Relaxed crystal structures

CeNi3In6 (Pmmn), relaxed in r2SCAN:
{"group": "Pmmn", "origin": 2, "cell": {"a": 4.359, "b": 7.576, "c": 12.059}, "sites": [["Ce", "2a", 0.25, 0.25, 0.1757], ["Ni", "2b", 0.25, 0.75, 0.034], ["Ni", "4e", 0.25, 0.5752, 0.4342], ["In", "2a", 0.25, 0.25, 0.49], ["In", "2b", 0.25, 0.75, 0.2495], ["In", "4e", 0.25, 0.0516, 0.9165], ["In", "4e", 0.25, 0.5462, 0.6606]]}

Ni3In6Pb (Pmmn), relaxed in r2SCAN:
{"group": "Pmmn", "origin": 2, "cell": {"a": 4.251, "b": 7.816, "c": 12.081}, "sites": [["Pb", "2a", 0.25, 0.25, 0.1495], ["Ni", "2b", 0.25, 0.75, 0.0371], ["Ni", "4e", 0.25, 0.5775, 0.4442], ["In", "2a", 0.25, 0.25, 0.4873], ["In", "2b", 0.25, 0.75, 0.2561], ["In", "4e", 0.25, 0.0501, 0.9098], ["In", "4e", 0.25, 0.5465, 0.6647]]}

MnNi4Al3 (R-3m), relaxed in r2SCAN:
{"group": "R-3m", "cell": {"a": 4.056, "c": 19.971}, "sites": [["Mn", "3a", 0, 0, 0], ["Ni", "6c", 0, 0, 0.1266], ["Ni", "6c", 0, 0, 0.3759], ["Al", "3b", 0, 0, 0.5], ["Al", "6c", 0, 0, 0.251]]}

MnNi4Zn3 (R-3m), relaxed in r2SCAN:
{"group": "R-3m", "cell": {"a": 4.051, "c": 19.844}, "sites": [["Mn", "3a", 0, 0, 0], ["Ni", "6c", 0, 0, 0.1257], ["Ni", "6c", 0, 0, 0.376], ["Zn", "3b", 0, 0, 0.5], ["Zn", "6c", 0, 0, 0.2511]]}

Sc2MnNi3 (P63/mmc), relaxed in r2SCAN:
{"group": "P6_3/mmc", "cell": {"a": 4.993, "c": 7.89}, "sites": [["Sc", "4f", "1/3", "2/3", 0.0637], ["Mn", "2a", 0, 0, 0], ["Ni", "6h", 0.8287, 0.6574, 0.25]]}
